Computed properties of YTeI (Pmmn)

This crystal was derived from YSI (Pmmn; itself a constructed crystal) by replacing S by Te.

Method
We optimised the atoms and lattice with plane-wave HSE06+D3 in VASP, keeping the symmetry. For comparison we relaxed it with r2SCAN+D3(BJ) (our DFT code) and the machine-learned potential PET-OMAD-S+D3(BJ).

Computing times, on virtual CPUs of a shared AMD EPYC server
Method | k-points | One run
HSE06+D3 (VASP) | 4×3×2 | not given
r2SCAN+D3(BJ) (our DFT code) | 6×5×3 | 38 s on 1 CPU
r2SCAN+rVV10 (our DFT code) | 6×5×3 | 25 s on 1 CPU
SCAN+rVV10 (VASP) | 6×5×3 | not given
DD-r2SCANH (our DFT code) | 4×3×2 | 80 s on 1 CPU
PET-OMAD-S+D3(BJ) | n/a | under 1 s on 1 CPU
One run is the wall time to compute the 6-atom cell from scratch, at fixed geometry with those k-points, plus any analysis of its bands, orbitals and charges, which differs between methods. One run of DD-r2SCANH (our DFT code) leaves out the run for its permittivity. Semilocal runs correct the energies, forces and stresses of HSE06+D3 (VASP) for a coarse k-mesh, and a single run's time leaves them out.

Spin-orbit coupling is left out of the properties listed below, though the crystal holds I and Te. The formation energy's elemental references include the I2 molecule. HSE06+D3 (VASP): In tests on layered crystals, this functional mostly had a layer's own lattice within 1%, but put the layers 2 to 3% too far apart. The HSE06+D3 k-mesh is coarse, which can put its gap about 0.05 eV off.

Structure
{"space_group": "Pmmn (No. 59, origin choice 1)", "abc_angstrom": [4.332, 6.091, 8.912], "angles": [90, 90, 90], "sites": [["Te", "2b", 0, 0.5, 0.1117], ["Y", "2a", 0, 0, 0.1326], ["I", "2b", 0.5, 0, 0.3701]]}

Stability
At 0 K, HSE06+D3 finds no imaginary vibration at the zone centre.

Properties
Band gap (eV): HSE06+D3 gives 2.13, r2SCAN+D3(BJ) gives 1.71
Formation energy (eV/atom): r2SCAN+D3(BJ) gives −1.801, PET-OMAD-S+D3(BJ) gives −1.571
Volume per atom (Å³): HSE06+D3 gives 39.19, r2SCAN+D3(BJ) gives 38.25, PET-OMAD-S+D3(BJ) gives 33.90
Bulk modulus (GPa): PET-OMAD-S+D3(BJ) gives 28
Shear modulus (GPa): PET-OMAD-S+D3(BJ) gives 16

In HSE06+D3 the gap is nearly direct; the valence edge is mainly Te p; the conduction edge is mainly Y d. Local-orbital rev-vdW-DF2 in the program CP2K disagrees on the band gap, giving 1.16 eV.